Relaxed structures: P63/mmc Na3As(10-11) on P-3m1 CaZn2As2(10-11)

2 cells of Na3As(10-11) on 3 of CaZn2As2(10-11), with [11-2-3] along [1-10-1]; the film is strained by +0.2% and −2.6% in the plane and +1.1% along its normal. The learned potential PET-MAD placed the film on the substrate, for up to three pairs of terminations. DFT then relaxed up to 6 Å on each side of the interface, with the rest of the substrate held and the rest of the film rigid, and the same atoms of each slab alone.

The interface (66 As, 21 Ca, 72 Na and 42 Zn atoms), relaxed in r2SCAN+rVV10:
201
Lattice="-6.2004 -7.8292 0 6.2004 -7.8292 0 0 0 57.6" pbc="T T F"
Zn -0.004 -13.222 6.68
Zn -2.071 -5.393 6.68
Zn 2.063 -5.393 6.68
As -2.072 -11.954 6.799
As 2.062 -11.954 6.799
As -0.005 -4.125 6.799
Ca -4.143 -9.839 7.122
Ca -0.009 -9.839 7.122
Ca 4.125 -9.839 7.122
As -0.009 -15.559 7.245
As -2.076 -7.73 7.245
As 2.058 -7.73 7.245
Zn -4.141 -6.597 8.149
Zn -0.007 -6.597 8.149
Zn 4.127 -6.597 8.149
Zn -2.067 -11.597 9.301
Zn 2.067 -11.597 9.301
Zn 0 -3.768 9.301
As -4.136 -10.344 10.03
As -0.003 -10.344 10.03
As 4.131 -10.344 10.03
Ca -2.071 -8.187 10.269
Ca 2.063 -8.187 10.269
Ca -0.004 -0.358 10.269
As -4.136 -6.041 10.552
As -0.003 -6.041 10.552
As 4.131 -6.041 10.552
Zn 0 -12.633 11.216
Zn -2.067 -4.803 11.216
Zn 2.067 -4.803 11.216
Zn -4.134 -9.928 12.509
Zn 0 -9.928 12.509
Zn 4.134 -9.928 12.509
As -2.067 -8.695 13.217
As 2.067 -8.695 13.217
As 0 -0.866 13.217
Ca -4.134 -6.547 13.454
Ca 0 -6.547 13.454
Ca 4.134 -6.547 13.454
As 0 -12.228 13.692
As -2.067 -4.399 13.692
As 2.067 -4.399 13.692
Zn -2.067 -10.996 14.4
Zn 2.067 -10.996 14.4
Zn 0 -3.167 14.4
Zn -2.067 -8.291 15.693
Zn 2.067 -8.291 15.693
Zn 0 -0.462 15.693
As -4.134 -7.059 16.401
As 0 -7.059 16.401
As 4.134 -7.059 16.401
Ca 0 -12.74 16.638
Ca -2.067 -4.91 16.638
Ca 2.067 -4.91 16.638
As -2.067 -10.591 16.875
As 2.067 -10.591 16.875
As 0 -2.762 16.875
Zn -4.134 -9.359 17.584
Zn 0 -9.359 17.584
Zn 4.134 -9.359 17.584
Zn -4.134 -6.654 18.876
Zn 0 -6.654 18.876
Zn 4.134 -6.654 18.876
As 0 -13.251 19.585
As -2.067 -5.422 19.585
As 2.067 -5.422 19.585
Ca -2.067 -11.103 19.822
Ca 2.067 -11.103 19.822
Ca 0 -3.274 19.822
As -4.134 -8.955 20.059
As 0 -8.955 20.059
As 4.134 -8.955 20.059
Zn 0 -15.551 20.767
Zn -2.067 -7.722 20.767
Zn 2.067 -7.722 20.767
Zn 0 -12.847 22.06
Zn -2.067 -5.017 22.06
Zn 2.067 -5.017 22.06
As -2.08 -11.609 22.742
As 2.081 -11.597 22.736
As -0.002 -3.782 22.802
Ca 0.002 -9.495 22.98
Ca -4.161 -9.469 23.051
Ca 4.169 -9.467 23.066
As -2.036 -7.305 23.189
As 2.055 -7.327 23.218
As -0.001 -15.154 23.265
Zn -4.136 -6.093 23.859
Zn 4.13 -6.095 23.922
Zn 0.026 -6.026 24.005
Zn -2.193 -11.162 25.181
Zn 2.203 -11.136 25.168
Zn 0.025 -3.306 25.305
Ca -2.071 -7.769 25.932
As -0.004 -9.984 25.995
Ca 2.05 -7.816 26.044
As -4.117 -9.917 26.118
As 4.13 -10.009 26.223
As -4.055 -5.652 26.316
Zn -0.001 -12.391 26.424
As 4.103 -5.713 26.376
As 0.105 -5.621 26.496
Ca 6.167 -7.826 26.606
Zn -2 -4.535 27.395
Zn 2.357 -4.274 27.439
Na 2.04 -10.613 28.445
Na -1.332 -10.219 28.542
Na 0.121 -2.813 28.711
Na -0.519 -6.789 28.947
Na -4.117 -6.361 28.952
Na 3.291 -6.837 29.131
As 6.068 -7.832 29.707
As 2.896 -3.96 29.843
As -2.129 -4.619 30.073
As 0.958 -8.67 30.33
Na 3.991 -9.484 30.706
Na -0.927 -13.156 30.763
Na -4.269 -9.345 30.894
Na 0.836 -5.34 31.055
Na -1.186 -10.162 31.684
Na -4.174 -6.215 31.848
Na 1.822 -10.866 32.203
Na -1.097 -7.19 32.271
Na 5.899 -7.866 32.783
Na 2.033 -7.761 32.836
Na 2.906 -3.977 32.918
Na -1.243 -3.896 32.872
As -0.187 -12.553 33.545
As -3.275 -8.637 33.56
As 3.901 -9.435 34.246
As 0.801 -5.52 34.246
Na -1.28 -10.238 34.887
Na -4.38 -6.323 34.887
Na 3.907 -6.315 34.877
Na 0.807 -2.401 34.877
Na 1.827 -11.021 35.532
Na -1.273 -7.107 35.532
Na 1.787 -7.907 36.223
Na -1.313 -3.992 36.223
Na -0.295 -12.613 36.878
Na -3.395 -8.698 36.878
Na 4.89 -8.693 36.869
Na 1.79 -4.779 36.869
As -0.289 -9.494 37.507
As -3.389 -5.58 37.507
As 3.832 -6.355 38.191
As 0.732 -2.441 38.191
Na -2.362 -11.065 38.821
Na 1.751 -11.073 38.831
Na -5.462 -7.151 38.821
Na -1.35 -7.158 38.831
Na 1.758 -7.942 39.477
Na -1.343 -4.027 39.477
Na 4.818 -8.742 40.167
Na 1.717 -4.828 40.167
Na -1.379 -13.443 40.814
Na -4.48 -9.529 40.814
Na -0.364 -9.534 40.823
Na -3.464 -5.619 40.823
As 2.742 -10.329 41.451
As -0.358 -6.415 41.451
As -2.437 -11.105 42.136
As -5.537 -7.191 42.136
Na 0.669 -11.9 42.766
Na -2.431 -7.986 42.766
Na 1.681 -7.994 42.776
Na -1.419 -4.079 42.776
Na 4.789 -8.777 43.421
Na 1.688 -4.863 43.421
Na -1.452 -13.492 44.112
Na -4.552 -9.578 44.112
Na -1.449 -10.364 44.758
Na 2.667 -10.369 44.767
Na -0.433 -6.454 44.767
Na -4.549 -6.449 44.758
As 2.673 -7.25 45.396
As -0.428 -3.336 45.396
As 0.594 -11.941 46.08
As -2.506 -8.026 46.08
Na 0.591 -8.827 46.701
Na 4.702 -8.828 46.731
Na -2.509 -4.913 46.701
Na 1.602 -4.913 46.731
Na -1.443 -13.512 47.47
Na -4.543 -9.598 47.47
Na -1.516 -10.416 47.932
Na -4.616 -6.502 47.932
Na 2.523 -7.337 48.533
Na -0.577 -3.422 48.533
Na 1.498 -11.25 48.734
Na -1.602 -7.335 48.734
As 5.668 -8.03 49.448
As 2.567 -4.116 49.448
As 0.563 -8.819 49.849
As -2.537 -4.904 49.849
Na 3.259 -9.892 50.724
Na 0.159 -5.977 50.724
Na 4.011 -6.149 50.856
Na 0.911 -2.234 50.856
Na -1.512 -10.316 50.986
Na -4.612 -6.401 50.986

The strained slab of P63/mmc Na3As(10-11) alone (24 As and 72 Na atoms), relaxed in r2SCAN+rVV10:
96
Lattice="-6.2004 -7.8292 0 6.2004 -7.8292 0 0 0 35.84" pbc="T T F"
Na -1.262 -10.223 6.756
Na -4.26 -6.392 6.786
Na 2.544 -10.507 6.945
Na -0.495 -6.539 6.907
Na 0.342 -2.752 6.934
Na 3.252 -6.836 7.218
As 6.037 -7.842 7.943
As 2.912 -3.934 7.944
As 0.838 -8.653 8.293
As -2.193 -4.719 8.338
Na -1.053 -13.202 8.999
Na -4.217 -9.329 9.103
Na 4.271 -9.553 9.264
Na 0.815 -5.207 9.268
Na -1.226 -10.185 9.823
Na -4.273 -6.241 9.851
Na -1.212 -7.157 10.23
Na 1.78 -10.916 10.265
Na 1.959 -7.773 10.911
Na 5.981 -7.812 11.063
Na 2.9 -3.95 11.077
Na -1.436 -4.1 11.178
As -0.174 -12.538 11.706
As -3.264 -8.613 11.731
As 3.893 -9.434 12.345
As 0.793 -5.52 12.345
Na -1.289 -10.238 12.985
Na -4.389 -6.323 12.985
Na 3.899 -6.315 12.975
Na 0.799 -2.4 12.975
Na 1.819 -11.021 13.63
Na -1.282 -7.107 13.63
Na 1.778 -7.907 14.321
Na -1.322 -3.992 14.321
Na -0.303 -12.613 14.976
Na -3.403 -8.698 14.976
Na 4.882 -8.693 14.967
Na 1.782 -4.779 14.967
As -0.298 -9.494 15.605
As -3.398 -5.579 15.605
As 3.824 -6.355 16.289
As 0.724 -2.441 16.289
Na -2.371 -11.065 16.919
Na 1.742 -11.073 16.929
Na -5.471 -7.15 16.919
Na -1.358 -7.158 16.929
Na 1.749 -7.942 17.575
Na -1.351 -4.027 17.575
Na 4.809 -8.742 18.265
Na 1.709 -4.827 18.265
Na -1.388 -13.443 18.912
Na -4.488 -9.529 18.912
Na -0.372 -9.533 18.921
Na -3.473 -5.619 18.921
As 2.733 -10.329 19.549
As -0.367 -6.415 19.549
As -2.446 -11.105 20.233
As -5.546 -7.191 20.233
Na 0.66 -11.9 20.864
Na -2.44 -7.986 20.864
Na 1.673 -7.993 20.874
Na -1.427 -4.079 20.874
Na 4.78 -8.777 21.519
Na 1.68 -4.863 21.519
Na -1.46 -13.492 22.21
Na -4.56 -9.577 22.21
Na -1.457 -10.364 22.856
Na 2.659 -10.369 22.865
Na -0.442 -6.454 22.865
Na -4.557 -6.449 22.856
As 2.664 -7.25 23.494
As -0.436 -3.335 23.494
As 0.585 -11.94 24.178
As -2.515 -8.026 24.178
Na 0.583 -8.827 24.799
Na 4.694 -8.827 24.829
Na -2.517 -4.913 24.799
Na 1.594 -4.913 24.829
Na -1.451 -13.512 25.568
Na -4.551 -9.598 25.568
Na -1.524 -10.416 26.03
Na -4.624 -6.502 26.03
Na 2.515 -7.337 26.631
Na -0.585 -3.422 26.631
Na 1.49 -11.25 26.832
Na -1.61 -7.335 26.832
As 5.659 -8.03 27.545
As 2.559 -4.116 27.545
As 0.555 -8.819 27.947
As -2.546 -4.904 27.947
Na 3.251 -9.892 28.821
Na 0.151 -5.977 28.821
Na 4.003 -6.148 28.953
Na 0.903 -2.234 28.953
Na -1.52 -10.316 29.084
Na -4.621 -6.401 29.084

The interface (66 As, 21 Ca, 72 Na and 42 Zn atoms), relaxed in r2SCAN+rVV10:
201
Lattice="-6.2004 -7.8292 0 6.2004 -7.8292 0 0 0 60.48" pbc="T T F"
Zn -0.004 -13.222 7.891
Zn -2.071 -5.393 7.891
Zn 2.063 -5.393 7.891
As -2.072 -11.954 8.01
As 2.062 -11.954 8.01
As -0.005 -4.125 8.01
Ca -4.143 -9.839 8.333
Ca -0.009 -9.839 8.333
Ca 4.125 -9.839 8.333
As -0.009 -15.559 8.456
As -2.076 -7.73 8.456
As 2.058 -7.73 8.456
Zn -4.141 -6.597 9.36
Zn -0.007 -6.597 9.36
Zn 4.127 -6.597 9.36
Zn -2.067 -11.597 10.512
Zn 2.067 -11.597 10.512
Zn 0 -3.768 10.512
As -4.136 -10.344 11.241
As -0.003 -10.344 11.241
As 4.131 -10.344 11.241
Ca -2.071 -8.187 11.481
Ca 2.063 -8.187 11.481
Ca -0.004 -0.358 11.481
As -4.136 -6.041 11.764
As -0.003 -6.041 11.764
As 4.131 -6.041 11.764
Zn 0 -12.633 12.428
Zn -2.067 -4.803 12.428
Zn 2.067 -4.803 12.428
Zn -4.134 -9.928 13.72
Zn 0 -9.928 13.72
Zn 4.134 -9.928 13.72
As -2.067 -8.695 14.429
As 2.067 -8.695 14.429
As 0 -0.866 14.429
Ca -4.134 -6.547 14.666
Ca 0 -6.547 14.666
Ca 4.134 -6.547 14.666
As 0 -12.228 14.903
As -2.067 -4.399 14.903
As 2.067 -4.399 14.903
Zn -2.067 -10.996 15.611
Zn 2.067 -10.996 15.611
Zn 0 -3.167 15.611
Zn -2.067 -8.291 16.904
Zn 2.067 -8.291 16.904
Zn 0 -0.462 16.904
As -4.134 -7.059 17.612
As 0 -7.059 17.612
As 4.134 -7.059 17.612
Ca 0 -12.74 17.849
Ca -2.067 -4.91 17.849
Ca 2.067 -4.91 17.849
As -2.067 -10.591 18.087
As 2.067 -10.591 18.087
As 0 -2.762 18.087
Zn -4.134 -9.359 18.795
Zn 0 -9.359 18.795
Zn 4.134 -9.359 18.795
Zn -4.134 -6.654 20.088
Zn 0 -6.654 20.088
Zn 4.134 -6.654 20.088
As 0 -13.251 20.796
As -2.067 -5.422 20.796
As 2.067 -5.422 20.796
Ca -2.067 -11.103 21.033
Ca 2.067 -11.103 21.033
Ca 0 -3.274 21.033
As -4.134 -8.955 21.27
As 0 -8.955 21.27
As 4.134 -8.955 21.27
Zn 0 -15.551 21.979
Zn -2.067 -7.722 21.979
Zn 2.067 -7.722 21.979
Zn 0 -12.847 23.271
Zn -2.067 -5.017 23.271
Zn 2.067 -5.017 23.271
As -2.071 -11.615 24.011
As 2.052 -11.607 23.961
As 0.016 -3.783 23.962
Ca -0.032 -9.466 24.244
Ca 4.139 -9.498 24.205
Ca -4.1 -9.473 24.286
As -0.021 -15.156 24.409
As 2.084 -7.297 24.405
As -2.054 -7.319 24.48
Zn -4.144 -6.112 25.088
Zn 0.006 -6.076 25.189
Zn 4.152 -6.028 25.227
Zn 1.963 -11.118 26.406
Zn 0.156 -3.349 26.406
Zn -2.096 -11.18 26.518
Ca 2.092 -7.775 27.131
As 4.129 -9.977 27.249
Ca 6.176 -7.838 27.2
As -0.018 -9.938 27.273
Zn -2.034 -4.559 27.312
As -4.148 -10.032 27.44
As -4.155 -5.722 27.537
As 0.037 -5.73 27.704
As 4.229 -5.637 27.728
Ca -2.096 -7.837 27.758
Zn 0.33 -12.095 28.638
Zn 2.063 -4.667 28.735
Na -0.019 -2.716 29.676
Na -2.144 -10.73 29.841
Na 0.534 -9.035 29.969
Na -2.576 -4.954 30.016
Na -5 -7.016 30.208
Na 3.643 -6.931 30.161
As -2.1 -7.849 30.885
As 0.959 -11.778 31.021
As 2.112 -4.635 31.304
As 5.314 -8.581 31.634
Na -4.192 -9.451 32.112
Na -1.051 -13.317 32.279
Na -0.036 -6.356 32.3
Na 3.021 -10.208 32.464
Na -0.623 -9.799 32.544
Na -3.59 -5.92 32.595
Na -0.2 -3.218 33.289
Na 3.012 -7.21 33.413
Na 2.883 -4.034 34.139
Na 1.023 -11.716 34.28
Na 6.062 -7.951 34.254
Na -2.052 -7.81 34.256
As 0.926 -8.676 34.768
As -2.176 -4.748 34.792
As -1.135 -13.353 35.46
As -4.236 -9.439 35.46
Na -1.13 -10.234 36.091
Na 2.983 -10.242 36.101
Na -4.23 -6.319 36.091
Na -0.117 -6.327 36.101
Na 2.99 -7.111 36.746
Na -0.11 -3.196 36.746
Na 6.05 -7.911 37.436
Na 2.95 -3.997 37.436
Na -0.147 -12.612 38.083
Na -3.247 -8.698 38.083
Na 0.869 -8.702 38.092
Na -2.232 -4.788 38.092
As 3.974 -9.498 38.72
As 0.874 -5.584 38.72
As -1.205 -10.274 39.405
As -4.305 -6.36 39.405
Na 1.901 -11.069 40.035
Na -1.199 -7.155 40.035
Na 2.914 -7.163 40.045
Na -0.186 -3.248 40.045
Na 6.021 -7.946 40.691
Na 2.921 -4.032 40.691
Na -0.219 -12.661 41.381
Na -3.319 -8.746 41.381
Na -0.216 -9.533 42.027
Na 3.9 -9.538 42.036
Na -3.316 -5.618 42.027
Na 0.799 -5.623 42.036
As 3.905 -6.419 42.665
As 0.805 -2.504 42.665
As 1.826 -11.11 43.349
As -1.274 -7.195 43.349
Na 1.832 -7.99 43.979
Na 5.945 -7.998 43.99
Na -1.268 -4.076 43.979
Na 2.845 -4.083 43.99
Na -0.248 -12.696 44.635
Na -3.348 -8.782 44.635
Na -0.288 -9.582 45.325
Na -3.389 -5.667 45.325
Na 2.815 -10.368 45.972
Na -0.285 -6.454 45.972
Na 3.83 -6.459 45.981
Na 0.73 -2.544 45.981
As -2.364 -11.169 46.609
As -5.465 -7.254 46.609
As 1.757 -8.03 47.294
As -1.343 -4.116 47.294
Na 4.758 -8.904 47.796
Na 1.658 -4.989 47.796
Na -0.311 -12.725 47.88
Na -3.411 -8.81 47.88
Na -0.304 -9.588 48.59
Na -3.404 -5.673 48.59
Na 2.756 -10.374 49.739
Na 3.013 -7.076 49.72
Na -0.344 -6.46 49.739
Na -0.087 -3.161 49.72
Na -2.523 -11.264 49.853
Na -5.623 -7.35 49.853
As 0.503 -12.009 50.529
As -2.597 -8.095 50.529
As 4.786 -8.883 51.398
As 1.686 -4.969 51.398
Na -0.661 -9.741 51.878
Na -3.761 -5.827 51.878
Na -1.387 -13.543 52.036
Na -4.487 -9.629 52.036
Na 2.41 -7.601 52.647
Na -0.69 -3.687 52.647

The strained slab of P63/mmc Na3As(10-11) alone (24 As and 72 Na atoms), relaxed in r2SCAN+rVV10:
96
Lattice="-6.2004 -7.8292 0 6.2004 -7.8292 0 0 0 38.4" pbc="T T F"
Na 0.282 -9.11 7.638
Na -2.828 -5.195 7.621
Na -2.13 -10.987 8.237
Na -5.218 -7.082 8.242
Na 3.382 -6.898 8.31
Na 0.279 -2.985 8.312
As 0.974 -11.764 8.857
As -2.131 -7.852 8.852
As 5.246 -8.602 9.699
As 2.146 -4.688 9.697
Na -0.996 -13.285 10.429
Na 3.006 -10.255 10.428
Na -4.101 -9.375 10.44
Na -0.086 -6.352 10.425
Na -0.362 -9.662 10.54
Na -3.44 -5.739 10.532
Na 2.944 -7.156 11.583
Na -0.158 -3.241 11.582
Na 1.051 -11.712 12.44
Na 6.018 -7.949 12.375
Na -2.056 -7.795 12.44
Na 2.922 -4.036 12.375
As 0.91 -8.685 12.95
As -2.188 -4.771 12.956
As -1.142 -13.359 13.592
As -4.242 -9.444 13.592
Na -1.136 -10.239 14.223
Na 2.977 -10.247 14.233
Na -4.236 -6.325 14.223
Na -0.123 -6.332 14.233
Na 2.984 -7.116 14.878
Na -0.116 -3.202 14.878
Na 6.044 -7.916 15.569
Na 2.944 -4.002 15.569
Na -0.153 -12.617 16.215
Na -3.253 -8.703 16.215
Na 0.862 -8.708 16.224
Na -2.238 -4.793 16.224
As 3.968 -9.503 16.853
As 0.868 -5.589 16.853
As -1.211 -10.279 17.537
As -4.311 -6.365 17.537
Na 1.895 -11.075 18.167
Na -1.205 -7.16 18.167
Na 2.908 -7.168 18.177
Na -0.192 -3.253 18.177
Na 6.015 -7.951 18.823
Na 2.915 -4.037 18.823
Na -0.225 -12.666 19.513
Na -3.325 -8.752 19.513
Na -0.222 -9.538 20.159
Na 3.893 -9.543 20.169
Na -3.322 -5.624 20.159
Na 0.793 -5.628 20.169
As 3.899 -6.424 20.797
As 0.799 -2.51 20.797
As 1.82 -11.115 21.481
As -1.28 -7.2 21.481
Na 1.826 -7.995 22.112
Na 5.939 -8.003 22.122
Na -1.274 -4.081 22.112
Na 2.839 -4.088 22.122
Na -0.255 -12.701 22.767
Na -3.355 -8.787 22.767
Na -0.295 -9.587 23.458
Na -3.395 -5.672 23.458
Na 2.809 -10.373 24.104
Na -0.291 -6.459 24.104
Na 3.824 -6.464 24.113
Na 0.724 -2.549 24.113
As -2.37 -11.174 24.741
As -5.471 -7.26 24.741
As 1.751 -8.035 25.426
As -1.349 -4.121 25.426
Na 4.752 -8.909 25.928
Na 1.651 -4.994 25.928
Na -0.317 -12.73 26.012
Na -3.417 -8.815 26.012
Na -0.31 -9.593 26.722
Na -3.41 -5.679 26.722
Na 2.75 -10.38 27.871
Na 3.007 -7.081 27.852
Na -0.35 -6.465 27.871
Na -0.093 -3.166 27.852
Na -2.529 -11.269 27.985
Na -5.629 -7.355 27.985
As 0.497 -12.014 28.661
As -2.604 -8.1 28.661
As 4.78 -8.888 29.531
As 1.68 -4.974 29.531
Na -0.667 -9.746 30.01
Na -3.767 -5.832 30.01
Na -1.393 -13.549 30.168
Na -4.493 -9.634 30.168
Na 2.404 -7.606 30.779
Na -0.696 -3.692 30.779
